Relaxed structures from a DFT study of an adlayer of TaCp on Si-terminated TaSi2(10-12)

They can include metastable forms and reference structures, such as a clean host or a free molecule. Learned potentials proposed many of the starting structures, and made any amorphous part.

A slab (C5H5Si60Ta28), relaxed in rev-vdW-DF2 with the first 45 atoms held:
98
Lattice="14.3049 0 0 -4.6427 10.6756 0 0 0 27.5" pbc="T T F"
Si 10.787 1.638 6
Si 6.519 2.264 6.038
Si -0.298 5.197 6
Si 9.74 5.822 6.038
Si 2.923 8.755 6
Si -1.344 9.381 6.038
Si 13.721 0.529 6.488
Si 2.636 4.087 6.488
Si 5.857 7.646 6.488
Ta 8.317 0.564 6.88
Si 4.068 1.101 6.86
Ta 11.538 4.123 6.88
Si 7.289 4.66 6.86
Ta 0.454 7.681 6.88
Si 10.509 8.218 6.86
Ta 0.257 3.004 7.31
Ta 3.478 6.563 7.31
Ta 6.698 10.121 7.31
Ta 1.67 0.107 7.74
Ta 4.891 3.665 7.74
Ta 8.112 7.224 7.74
Si 9.069 3.049 7.759
Si -2.015 6.607 7.759
Si 1.205 10.166 7.759
Si 12.182 1.921 8.132
Si 1.098 5.48 8.132
Si 4.319 9.038 8.132
Si 6.761 2.045 8.581
Si 2.493 2.671 8.62
Si 9.981 5.604 8.581
Si 5.714 6.229 8.62
Si -1.103 9.162 8.581
Si 8.935 9.788 8.62
Si 9.695 0.936 9.069
Si -1.389 4.494 9.069
Si 1.831 8.053 9.069
Si 0.042 1.508 9.442
Si 3.263 5.067 9.442
Si 6.483 8.625 9.442
Ta 4.291 0.971 9.461
Ta 7.512 4.53 9.461
Ta 10.733 8.088 9.461
Ta 10.536 3.411 9.891
Ta -0.548 6.97 9.891
Ta 2.672 10.528 9.891
Ta 11.945 0.516 10.313
Si 5.049 3.437 10.309
Ta 0.862 4.085 10.316
Si 8.273 6.994 10.307
Ta 4.092 7.608 10.299
Si -2.822 10.557 10.311
Si 8.179 2.325 10.713
Si 11.403 5.881 10.705
Si 0.298 9.431 10.701
Si 4.924 10.193 11.149
Si 12.777 3.088 11.177
Si 5.94 6.002 11.225
Si 1.69 6.615 11.157
Si 2.693 2.461 11.269
Si 9.145 9.578 11.266
Si 5.657 1.354 11.713
Si 8.861 4.909 11.724
Si -2.225 8.473 11.712
Ta 0.284 1.41 12.032
Ta 3.531 4.972 12.027
Ta 6.736 8.517 12.011
Si 2.493 9 11.982
Si 10.38 1.928 12.212
Si -0.692 5.493 12.239
Ta 3.319 0.232 12.399
Ta 6.534 3.785 12.392
Ta 9.76 7.345 12.388
Ta 7.9 0.867 12.84
Ta 11.119 4.472 12.845
Si 12.19 0.32 12.944
Si 1.14 3.893 12.948
Ta 0.045 8.041 12.86
Si 4.386 7.413 12.978
Si 4.165 2.669 13.238
Si 7.329 6.236 13.231
Si -3.704 9.789 13.249
Si 12.814 2.71 13.59
Si 8.847 3.294 13.633
Si 1.941 6.455 13.569
Si -2.229 6.878 13.634
Si 5.031 9.791 13.55
Si 0.862 10.407 13.691
Ta 2.763 8.912 14.561
H 4.53 7 16.317
C 3.792 7.788 16.452
H 1.859 6.654 16.555
C 2.382 7.607 16.568
C 4.065 9.181 16.574
H 5.05 9.64 16.573
C 1.778 8.886 16.736
C 2.824 9.864 16.742
H 7.34 0.26 16.874
H 0.717 9.079 16.871

A slab (C5H5Si60Ta28), relaxed in rev-vdW-DF2 with the first 45 atoms held:
98
Lattice="14.3049 0 0 -4.6427 10.6756 0 0 0 27.5" pbc="T T F"
Si 10.787 1.638 6
Si 6.519 2.264 6.038
Si -0.298 5.197 6
Si 9.74 5.822 6.038
Si 2.923 8.755 6
Si -1.344 9.381 6.038
Si 13.721 0.529 6.488
Si 2.636 4.087 6.488
Si 5.857 7.646 6.488
Ta 8.317 0.564 6.88
Si 4.068 1.101 6.86
Ta 11.538 4.123 6.88
Si 7.289 4.66 6.86
Ta 0.454 7.681 6.88
Si 10.509 8.218 6.86
Ta 0.257 3.004 7.31
Ta 3.478 6.563 7.31
Ta 6.698 10.121 7.31
Ta 1.67 0.107 7.74
Ta 4.891 3.665 7.74
Ta 8.112 7.224 7.74
Si 9.069 3.049 7.759
Si -2.015 6.607 7.759
Si 1.205 10.166 7.759
Si 12.182 1.921 8.132
Si 1.098 5.48 8.132
Si 4.319 9.038 8.132
Si 6.761 2.045 8.581
Si 2.493 2.671 8.62
Si 9.981 5.604 8.581
Si 5.714 6.229 8.62
Si -1.103 9.162 8.581
Si 8.935 9.788 8.62
Si 9.695 0.936 9.069
Si -1.389 4.494 9.069
Si 1.831 8.053 9.069
Si 0.042 1.508 9.442
Si 3.263 5.067 9.442
Si 6.483 8.625 9.442
Ta 4.291 0.971 9.461
Ta 7.512 4.53 9.461
Ta 10.733 8.088 9.461
Ta 10.536 3.411 9.891
Ta -0.548 6.97 9.891
Ta 2.672 10.528 9.891
Ta 11.945 0.516 10.313
Si 5.049 3.437 10.309
Ta 0.862 4.085 10.316
Si 8.273 6.994 10.307
Ta 4.092 7.608 10.299
Si -2.822 10.557 10.311
Si 8.179 2.325 10.712
Si 11.403 5.881 10.705
Si 0.298 9.431 10.701
Si 12.777 3.088 11.177
Si 5.94 6.002 11.225
Si 1.691 6.615 11.157
Si 4.924 10.193 11.15
Si 2.693 2.461 11.27
Si 9.145 9.578 11.266
Si 5.658 1.353 11.712
Si 8.861 4.909 11.723
Si -2.225 8.473 11.712
Ta 0.284 1.41 12.032
Ta 3.531 4.971 12.027
Ta 6.736 8.517 12.012
Si 2.493 9 11.982
Si 10.38 1.928 12.212
Si -0.693 5.493 12.238
Ta 3.318 0.232 12.399
Ta 6.534 3.784 12.392
Ta 9.76 7.345 12.388
Ta 7.9 0.867 12.84
Ta 11.12 4.472 12.845
Si 12.191 0.319 12.944
Si 1.139 3.894 12.949
Ta 0.045 8.041 12.86
Si 4.385 7.41 12.979
Si 4.167 2.669 13.238
Si 7.329 6.236 13.231
Si -3.704 9.789 13.249
Si 12.811 2.707 13.59
Si 8.847 3.294 13.633
Si 1.939 6.453 13.568
Si -2.229 6.878 13.634
Si 5.025 9.786 13.551
Si 0.862 10.406 13.69
Ta 2.753 8.9 14.561
H 4.728 7.221 16.328
H 2.128 6.503 16.497
C 2.511 7.52 16.529
C 3.884 7.896 16.456
C 3.958 9.31 16.616
H 4.868 9.904 16.638
C 1.731 8.701 16.709
H 0.652 8.746 16.817
C 2.633 9.811 16.767
H 7 0.176 16.915

A slab (C5H5Si60Ta28), relaxed in rev-vdW-DF2 with the first 45 atoms held:
98
Lattice="14.3049 0 0 -4.6427 10.6756 0 0 0 27.5" pbc="T T F"
Si 10.787 1.638 6
Si 6.519 2.264 6.038
Si -0.298 5.197 6
Si 9.74 5.822 6.038
Si 2.923 8.755 6
Si -1.344 9.381 6.038
Si 13.721 0.529 6.488
Si 2.636 4.087 6.488
Si 5.857 7.646 6.488
Ta 8.317 0.564 6.88
Si 4.068 1.101 6.86
Ta 11.538 4.123 6.88
Si 7.289 4.66 6.86
Ta 0.454 7.681 6.88
Si 10.509 8.218 6.86
Ta 0.257 3.004 7.31
Ta 3.478 6.563 7.31
Ta 6.698 10.121 7.31
Ta 1.67 0.107 7.74
Ta 4.891 3.665 7.74
Ta 8.112 7.224 7.74
Si 9.069 3.049 7.759
Si -2.015 6.607 7.759
Si 1.205 10.166 7.759
Si 12.182 1.921 8.132
Si 1.098 5.48 8.132
Si 4.319 9.038 8.132
Si 6.761 2.045 8.581
Si 2.493 2.671 8.62
Si 9.981 5.604 8.581
Si 5.714 6.229 8.62
Si -1.103 9.162 8.581
Si 8.935 9.788 8.62
Si 9.695 0.936 9.069
Si -1.389 4.494 9.069
Si 1.831 8.053 9.069
Si 0.042 1.508 9.442
Si 3.263 5.067 9.442
Si 6.483 8.625 9.442
Ta 4.291 0.971 9.461
Ta 7.512 4.53 9.461
Ta 10.733 8.088 9.461
Ta 10.536 3.411 9.891
Ta -0.548 6.97 9.891
Ta 2.672 10.528 9.891
Ta 11.955 0.491 10.298
Si 5.04 3.44 10.31
Ta 0.861 4.075 10.313
Si 8.269 6.997 10.309
Ta 4.083 7.644 10.315
Si -2.812 10.552 10.307
Si 8.162 2.313 10.702
Si 11.4 5.883 10.714
Si 0.319 9.439 10.705
Si 12.788 3.078 11.151
Si 1.693 6.648 11.178
Si 9.16 9.56 11.225
Si 4.91 10.173 11.16
Si 2.704 2.46 11.265
Si 5.914 6.021 11.268
Si 5.639 1.356 11.712
Si 8.88 4.913 11.71
Si -2.223 8.467 11.723
Ta 0.294 1.399 12.01
Si 10.356 1.884 11.982
Ta 3.505 4.968 12.031
Ta 6.752 8.531 12.027
Si -0.703 5.486 12.213
Si 2.531 9.051 12.241
Ta 3.319 0.227 12.388
Ta 6.537 3.792 12.397
Ta 9.754 7.343 12.393
Ta 11.121 4.423 12.843
Ta 0.035 8.03 12.846
Ta 7.91 0.923 12.862
Si 1.11 3.877 12.944
Si 4.362 7.45 12.949
Si 12.246 0.297 12.974
Si 4.159 2.672 13.248
Si 7.387 6.228 13.236
Si -3.752 9.794 13.23
Si 12.892 2.662 13.553
Si 1.728 6.266 13.59
Si -2.237 6.853 13.633
Si 5.174 10.026 13.576
Si 0.992 10.436 13.634
Si 8.714 3.298 13.686
Ta 10.617 1.819 14.561
H 13.063 1.454 16.439
H 6.687 10.06 16.371
C 11.064 0.434 16.472
C 11.98 1.529 16.499
H 8.827 0.381 16.678
C 9.747 0.957 16.66
C 11.223 2.728 16.692
C 9.847 2.366 16.796
H 11.624 3.735 16.761
H 9.017 3.051 16.946

A slab (C5H5Si60Ta28), relaxed in rev-vdW-DF2 with the first 45 atoms held:
98
Lattice="14.3049 0 0 -4.6427 10.6756 0 0 0 27.5" pbc="T T F"
Si 10.787 1.638 6
Si 6.519 2.264 6.038
Si -0.298 5.197 6
Si 9.74 5.822 6.038
Si 2.923 8.755 6
Si -1.344 9.381 6.038
Si 13.721 0.529 6.488
Si 2.636 4.087 6.488
Si 5.857 7.646 6.488
Ta 8.317 0.564 6.88
Si 4.068 1.101 6.86
Ta 11.538 4.123 6.88
Si 7.289 4.66 6.86
Ta 0.454 7.681 6.88
Si 10.509 8.218 6.86
Ta 0.257 3.004 7.31
Ta 3.478 6.563 7.31
Ta 6.698 10.121 7.31
Ta 1.67 0.107 7.74
Ta 4.891 3.665 7.74
Ta 8.112 7.224 7.74
Si 9.069 3.049 7.759
Si -2.015 6.607 7.759
Si 1.205 10.166 7.759
Si 12.182 1.921 8.132
Si 1.098 5.48 8.132
Si 4.319 9.038 8.132
Si 6.761 2.045 8.581
Si 2.493 2.671 8.62
Si 9.981 5.604 8.581
Si 5.714 6.229 8.62
Si -1.103 9.162 8.581
Si 8.935 9.788 8.62
Si 9.695 0.936 9.069
Si -1.389 4.494 9.069
Si 1.831 8.053 9.069
Si 0.042 1.508 9.442
Si 3.263 5.067 9.442
Si 6.483 8.625 9.442
Ta 4.291 0.971 9.461
Ta 7.512 4.53 9.461
Ta 10.733 8.088 9.461
Ta 10.536 3.411 9.891
Ta -0.548 6.97 9.891
Ta 2.672 10.528 9.891
Ta 11.946 0.516 10.313
Si 5.049 3.438 10.309
Ta 0.862 4.085 10.316
Si 8.273 6.994 10.307
Ta 4.091 7.608 10.298
Si -2.823 10.557 10.31
Si 8.179 2.325 10.715
Si 11.403 5.881 10.705
Si 0.298 9.43 10.702
Si 12.777 3.09 11.178
Si 5.94 6.002 11.225
Si 1.689 6.615 11.161
Si 4.925 10.194 11.15
Si 2.693 2.462 11.269
Si 9.145 9.577 11.265
Si 5.659 1.354 11.71
Si 8.862 4.909 11.723
Si -2.224 8.473 11.712
Ta 0.284 1.409 12.031
Ta 3.531 4.973 12.027
Ta 6.736 8.516 12.01
Si 2.492 9.001 11.982
Si 10.381 1.928 12.213
Si -0.69 5.492 12.241
Ta 3.316 0.233 12.397
Ta 6.533 3.785 12.393
Ta 9.761 7.344 12.388
Ta 7.9 0.864 12.843
Ta 11.119 4.472 12.846
Si 12.195 0.318 12.944
Si 1.142 3.892 12.949
Ta 0.046 8.04 12.862
Si 4.383 7.415 12.974
Si 4.167 2.67 13.237
Si 7.332 6.235 13.23
Si -3.705 9.789 13.248
Si 12.813 2.708 13.59
Si 8.847 3.295 13.633
Si 1.955 6.47 13.577
Si -2.229 6.877 13.634
Si 5.031 9.78 13.553
Si 0.851 10.415 13.686
Ta 2.756 8.939 14.562
H 3.484 6.511 16.373
H 5.206 8.589 16.439
C 3.212 7.559 16.473
C 4.123 8.659 16.499
H 0.975 7.494 16.681
C 1.893 8.075 16.662
C 3.359 9.854 16.69
H 8.399 0.187 16.758
C 1.986 9.485 16.794
H 1.152 10.167 16.945

A slab (C10H10Si60Ta29), relaxed in rev-vdW-DF2 with the first 45 atoms held:
109
Lattice="14.3049 0 0 -4.6427 10.6756 0 0 0 27.5" pbc="T T F"
Si 10.787 1.638 6
Si 6.519 2.264 6.038
Si -0.298 5.197 6
Si 9.74 5.822 6.038
Si 2.923 8.755 6
Si -1.344 9.381 6.038
Si 13.721 0.529 6.488
Si 2.636 4.087 6.488
Si 5.857 7.646 6.488
Ta 8.317 0.564 6.88
Si 4.068 1.101 6.86
Ta 11.538 4.123 6.88
Si 7.289 4.66 6.86
Ta 0.454 7.681 6.88
Si 10.509 8.218 6.86
Ta 0.257 3.004 7.31
Ta 3.478 6.563 7.31
Ta 6.698 10.121 7.31
Ta 1.67 0.107 7.74
Ta 4.891 3.665 7.74
Ta 8.112 7.224 7.74
Si 9.069 3.049 7.759
Si -2.015 6.607 7.759
Si 1.205 10.166 7.759
Si 12.182 1.921 8.132
Si 1.098 5.48 8.132
Si 4.319 9.038 8.132
Si 6.761 2.045 8.581
Si 2.493 2.671 8.62
Si 9.981 5.604 8.581
Si 5.714 6.229 8.62
Si -1.103 9.162 8.581
Si 8.935 9.788 8.62
Si 9.695 0.936 9.069
Si -1.389 4.494 9.069
Si 1.831 8.053 9.069
Si 0.042 1.508 9.442
Si 3.263 5.067 9.442
Si 6.483 8.625 9.442
Ta 4.291 0.971 9.461
Ta 7.512 4.53 9.461
Ta 10.733 8.088 9.461
Ta 10.536 3.411 9.891
Ta -0.548 6.97 9.891
Ta 2.672 10.528 9.891
Ta 11.947 0.521 10.322
Si 5.043 3.441 10.312
Ta 0.866 4.055 10.312
Si 8.269 6.987 10.306
Ta 4.085 7.609 10.311
Si -2.815 10.553 10.307
Si 8.177 2.326 10.716
Si 11.379 5.875 10.709
Si 0.296 9.435 10.719
Si 12.775 3.06 11.145
Si 4.926 10.186 11.127
Si 2.712 2.454 11.235
Si 5.941 6.004 11.229
Si 1.697 6.621 11.228
Si 9.145 9.577 11.266
Si 5.646 1.354 11.719
Si 8.849 4.906 11.727
Si -2.22 8.465 11.717
Ta 0.307 1.409 12.024
Ta 3.533 4.979 12.034
Si -0.736 5.447 11.995
Ta 6.745 8.511 12
Si 2.462 8.992 11.991
Si 10.357 1.935 12.222
Ta 3.302 0.235 12.409
Ta 6.526 3.783 12.399
Ta 9.747 7.348 12.404
Ta 7.894 0.857 12.829
Ta 11.122 4.469 12.852
Ta 0.025 7.982 12.86
Si 12.184 0.387 12.95
Si 1.16 3.947 12.994
Si 4.394 7.434 12.992
Si 4.099 2.702 13.236
Si 7.318 6.244 13.246
Si -3.697 9.794 13.246
Si 13.017 2.873 13.537
Si 5.089 9.818 13.508
Si 8.841 3.296 13.649
Si -2.364 6.845 13.706
Si 0.832 10.38 13.686
Si 1.873 6.441 13.753
Ta -0.516 5.304 14.571
Ta 2.818 9.015 14.563
H 0.163 2.728 16.221
H 11.913 3.618 16.445
C -0.149 3.756 16.394
H 4.989 7.695 16.378
H 4.952 10.4 16.442
C -1.493 4.221 16.535
C 4.106 8.322 16.485
C 4.087 9.746 16.518
H 1.809 4.813 16.567
C 0.724 4.867 16.575
H 7.043 0.526 16.734
H 2.474 6.824 16.743
C 2.767 7.862 16.655
C 2.742 10.171 16.681
C -1.454 5.613 16.79
C -0.087 6.021 16.812
C 1.917 9.007 16.768
H -2.314 6.26 16.939
H 0.842 9.016 16.925
H 0.259 7.028 17.003

A slab (C10H10Si60Ta29), relaxed in rev-vdW-DF2 with the first 45 atoms held:
109
Lattice="14.3049 0 0 -4.6427 10.6756 0 0 0 27.5" pbc="T T F"
Si 10.787 1.638 6
Si 6.519 2.264 6.038
Si -0.298 5.197 6
Si 9.74 5.822 6.038
Si 2.923 8.755 6
Si -1.344 9.381 6.038
Si 13.721 0.529 6.488
Si 2.636 4.087 6.488
Si 5.857 7.646 6.488
Ta 8.317 0.564 6.88
Si 4.068 1.101 6.86
Ta 11.538 4.123 6.88
Si 7.289 4.66 6.86
Ta 0.454 7.681 6.88
Si 10.509 8.218 6.86
Ta 0.257 3.004 7.31
Ta 3.478 6.563 7.31
Ta 6.698 10.121 7.31
Ta 1.67 0.107 7.74
Ta 4.891 3.665 7.74
Ta 8.112 7.224 7.74
Si 9.069 3.049 7.759
Si -2.015 6.607 7.759
Si 1.205 10.166 7.759
Si 12.182 1.921 8.132
Si 1.098 5.48 8.132
Si 4.319 9.038 8.132
Si 6.761 2.045 8.581
Si 2.493 2.671 8.62
Si 9.981 5.604 8.581
Si 5.714 6.229 8.62
Si -1.103 9.162 8.581
Si 8.935 9.788 8.62
Si 9.695 0.936 9.069
Si -1.389 4.494 9.069
Si 1.831 8.053 9.069
Si 0.042 1.508 9.442
Si 3.263 5.067 9.442
Si 6.483 8.625 9.442
Ta 4.291 0.971 9.461
Ta 7.512 4.53 9.461
Ta 10.733 8.088 9.461
Ta 10.536 3.411 9.891
Ta -0.548 6.97 9.891
Ta 2.672 10.528 9.891
Ta 11.946 0.52 10.322
Si 5.043 3.442 10.311
Ta 0.866 4.055 10.311
Si 8.27 6.988 10.308
Ta 4.085 7.609 10.31
Si -2.816 10.551 10.306
Si 8.177 2.325 10.717
Si 11.381 5.876 10.709
Si 0.295 9.437 10.716
Si 12.777 3.06 11.141
Si 4.926 10.189 11.133
Si 2.712 2.454 11.232
Si 5.941 6.004 11.23
Si 1.696 6.62 11.229
Si 9.143 9.575 11.269
Si 5.647 1.355 11.716
Si 8.847 4.907 11.726
Si -2.221 8.462 11.724
Ta 0.307 1.408 12.024
Ta 3.534 4.98 12.033
Si -0.732 5.446 11.998
Ta 6.742 8.509 12.001
Si 2.46 8.993 11.989
Si 10.354 1.934 12.219
Ta 3.3 0.235 12.406
Ta 6.525 3.783 12.399
Ta 9.751 7.347 12.407
Ta 7.894 0.855 12.832
Ta 11.119 4.469 12.847
Ta 0.03 7.986 12.856
Si 12.186 0.389 12.951
Si 1.171 3.929 12.996
Si 4.38 7.432 12.987
Si 4.094 2.703 13.236
Si 7.322 6.242 13.245
Si -3.699 9.792 13.247
Si 13.004 2.867 13.529
Si 5.078 9.796 13.519
Si 8.841 3.299 13.648
Si -2.344 6.828 13.713
Si 0.821 10.39 13.679
Si 1.873 6.441 13.755
Ta -0.496 5.262 14.574
Ta 2.799 9.035 14.562
H 12.987 2.698 16.275
H 1.312 3.328 16.256
C -0.9 3.694 16.398
C 0.487 4.021 16.411
H 5.285 8.62 16.385
H 8.776 0.404 16.498
C 4.222 8.831 16.474
C -1.647 4.882 16.647
H 3.353 6.782 16.619
C 3.19 7.856 16.607
C 3.616 10.126 16.556
H 11.576 4.959 16.701
C 0.601 5.41 16.707
C 2.22 9.944 16.745
H 6.125 0.061 16.838
H 1.532 5.941 16.849
C 1.949 8.55 16.77
C -0.713 5.945 16.853
H 0.966 8.107 16.884
H -0.974 6.973 17.09

A slab (C10H10Si60Ta29), relaxed in rev-vdW-DF2 with the first 45 atoms held:
109
Lattice="14.3049 0 0 -4.6427 10.6756 0 0 0 27.5" pbc="T T F"
Si 10.787 1.638 6
Si 6.519 2.264 6.038
Si -0.298 5.197 6
Si 9.74 5.822 6.038
Si 2.923 8.755 6
Si -1.344 9.381 6.038
Si 13.721 0.529 6.488
Si 2.636 4.087 6.488
Si 5.857 7.646 6.488
Ta 8.317 0.564 6.88
Si 4.068 1.101 6.86
Ta 11.538 4.123 6.88
Si 7.289 4.66 6.86
Ta 0.454 7.681 6.88
Si 10.509 8.218 6.86
Ta 0.257 3.004 7.31
Ta 3.478 6.563 7.31
Ta 6.698 10.121 7.31
Ta 1.67 0.107 7.74
Ta 4.891 3.665 7.74
Ta 8.112 7.224 7.74
Si 9.069 3.049 7.759
Si -2.015 6.607 7.759
Si 1.205 10.166 7.759
Si 12.182 1.921 8.132
Si 1.098 5.48 8.132
Si 4.319 9.038 8.132
Si 6.761 2.045 8.581
Si 2.493 2.671 8.62
Si 9.981 5.604 8.581
Si 5.714 6.229 8.62
Si -1.103 9.162 8.581
Si 8.935 9.788 8.62
Si 9.695 0.936 9.069
Si -1.389 4.494 9.069
Si 1.831 8.053 9.069
Si 0.042 1.508 9.442
Si 3.263 5.067 9.442
Si 6.483 8.625 9.442
Ta 4.291 0.971 9.461
Ta 7.512 4.53 9.461
Ta 10.733 8.088 9.461
Ta 10.536 3.411 9.891
Ta -0.548 6.97 9.891
Ta 2.672 10.528 9.891
Ta 11.95 0.497 10.309
Si 5.05 3.43 10.309
Ta 0.864 4.051 10.311
Si 8.268 6.992 10.306
Ta 4.083 7.637 10.322
Si -2.821 10.559 10.311
Si 8.16 2.317 10.709
Si 11.379 5.878 10.716
Si 0.313 9.443 10.717
Si 1.705 6.631 11.134
Si 4.914 10.177 11.141
Si 2.721 2.446 11.23
Si 12.78 3.061 11.227
Si 9.153 9.571 11.231
Si 5.922 6.015 11.27
Si 5.627 1.348 11.726
Si 8.863 4.903 11.726
Si -2.216 8.473 11.715
Ta 0.314 1.422 12.032
Si 10.353 1.887 11.997
Ta 3.521 4.95 12.002
Si -0.761 5.435 11.989
Ta 6.747 8.524 12.024
Si 2.491 9.051 12.219
Ta 3.304 0.225 12.399
Ta 6.532 3.788 12.408
Ta 9.741 7.353 12.405
Ta 7.899 0.91 12.848
Ta 0.03 7.972 12.832
Ta 11.115 4.427 12.857
Si 12.259 0.369 12.99
Si 1.158 3.877 12.989
Si 4.322 7.505 12.951
Si 4.104 2.683 13.245
Si 7.385 6.233 13.248
Si -3.77 9.821 13.236
Si 1.859 6.239 13.521
Si 5.139 9.984 13.53
Si 0.977 10.416 13.648
Si 8.745 3.264 13.718
Si -2.403 6.834 13.676
Si 12.964 2.886 13.751
Ta 10.606 1.701 14.573
Ta -0.422 5.492 14.563
H 7.755 10.363 16.181
H 5.105 9.833 16.287
C 10.208 0.136 16.402
C 11.606 0.41 16.368
H 2.082 5.294 16.406
C 1.004 5.415 16.484
C 0.29 6.656 16.546
H 0.725 7.649 16.481
H 0.303 3.299 16.64
C 0.057 4.358 16.623
C 9.516 1.35 16.681
C 11.786 1.792 16.665
C -1.088 6.357 16.735
H 8.441 1.468 16.775
H 12.744 2.284 16.772
C -1.237 4.947 16.776
H -1.892 7.084 16.823
C 10.497 2.376 16.857
H 12.128 4.423 16.892
H 10.278 3.411 17.108

A slab (C15H15Si60Ta30), relaxed in rev-vdW-DF2 with the first 45 atoms held:
120
Lattice="14.3049 0 0 -4.6427 10.6756 0 0 0 27.5" pbc="T T F"
Si 10.787 1.638 6
Si 6.519 2.264 6.038
Si -0.298 5.197 6
Si 9.74 5.822 6.038
Si 2.923 8.755 6
Si -1.344 9.381 6.038
Si 13.721 0.529 6.488
Si 2.636 4.087 6.488
Si 5.857 7.646 6.488
Ta 8.317 0.564 6.88
Si 4.068 1.101 6.86
Ta 11.538 4.123 6.88
Si 7.289 4.66 6.86
Ta 0.454 7.681 6.88
Si 10.509 8.218 6.86
Ta 0.257 3.004 7.31
Ta 3.478 6.563 7.31
Ta 6.698 10.121 7.31
Ta 1.67 0.107 7.74
Ta 4.891 3.665 7.74
Ta 8.112 7.224 7.74
Si 9.069 3.049 7.759
Si -2.015 6.607 7.759
Si 1.205 10.166 7.759
Si 12.182 1.921 8.132
Si 1.098 5.48 8.132
Si 4.319 9.038 8.132
Si 6.761 2.045 8.581
Si 2.493 2.671 8.62
Si 9.981 5.604 8.581
Si 5.714 6.229 8.62
Si -1.103 9.162 8.581
Si 8.935 9.788 8.62
Si 9.695 0.936 9.069
Si -1.389 4.494 9.069
Si 1.831 8.053 9.069
Si 0.042 1.508 9.442
Si 3.263 5.067 9.442
Si 6.483 8.625 9.442
Ta 4.291 0.971 9.461
Ta 7.512 4.53 9.461
Ta 10.733 8.088 9.461
Ta 10.536 3.411 9.891
Ta -0.548 6.97 9.891
Ta 2.672 10.528 9.891
Ta 11.954 0.494 10.306
Si 5.038 3.438 10.322
Ta 0.848 4.044 10.291
Si 8.275 6.998 10.299
Si -2.809 10.569 10.322
Ta 4.084 7.641 10.362
Si 8.166 2.32 10.71
Si 11.365 5.883 10.711
Si 0.322 9.444 10.742
Si 4.912 10.19 11.15
Si 12.769 3.055 11.216
Si 5.935 6.008 11.183
Si 1.708 6.675 11.209
Si 9.184 9.584 11.223
Si 2.727 2.463 11.293
Si 5.626 1.365 11.748
Si -2.208 8.48 11.733
Si 8.821 4.928 11.764
Ta 3.476 4.944 11.95
Ta 0.305 1.419 12.033
Si 10.348 1.898 11.996
Si -0.779 5.43 11.983
Ta 6.781 8.558 11.972
Si 2.535 9.011 12.251
Ta 3.308 0.233 12.432
Ta 6.526 3.794 12.445
Ta 9.716 7.361 12.413
Ta 7.923 0.896 12.848
Ta 11.087 4.437 12.843
Si 1.03 3.881 12.941
Ta 0.051 7.943 12.863
Si 12.232 0.379 12.973
Si 4.533 7.468 13.075
Si 7.144 6.3 13.278
Si -3.767 9.824 13.254
Si 4.158 2.745 13.368
Si 5.147 9.929 13.535
Si -2.429 6.851 13.647
Si 8.753 3.268 13.707
Si 1.918 6.078 13.664
Si 1.008 10.391 13.651
Si 12.922 2.885 13.757
Ta 4.795 5.183 14.375
Ta 10.583 1.7 14.577
Ta -0.493 5.49 14.56
H 7.437 5.559 16.109
H 6.885 9.821 16.116
H 6.259 3.133 16.22
C 11.117 0.128 16.343
C 5.763 4.094 16.327
C 6.376 5.371 16.26
C 5.37 6.37 16.425
H 5.526 7.446 16.43
H 4.256 10.439 16.406
C 9.734 0.45 16.508
C 4.361 4.295 16.54
H 1.221 7.227 16.53
C 11.875 1.312 16.567
H 12.96 1.364 16.554
C 0.631 5.053 16.634
C 4.126 5.703 16.612
C 0.443 6.47 16.59
C -0.947 6.732 16.617
H -1.408 7.716 16.586
H 3.626 3.504 16.667
C -0.656 4.444 16.699
H 1.578 4.524 16.653
H 11.589 5.373 16.704
C -1.636 5.485 16.673
C 9.636 1.829 16.813
C 10.956 2.369 16.848
H -0.838 3.383 16.807
H 3.176 6.19 16.804
H 8.717 2.381 16.994
H 11.204 3.395 17.09
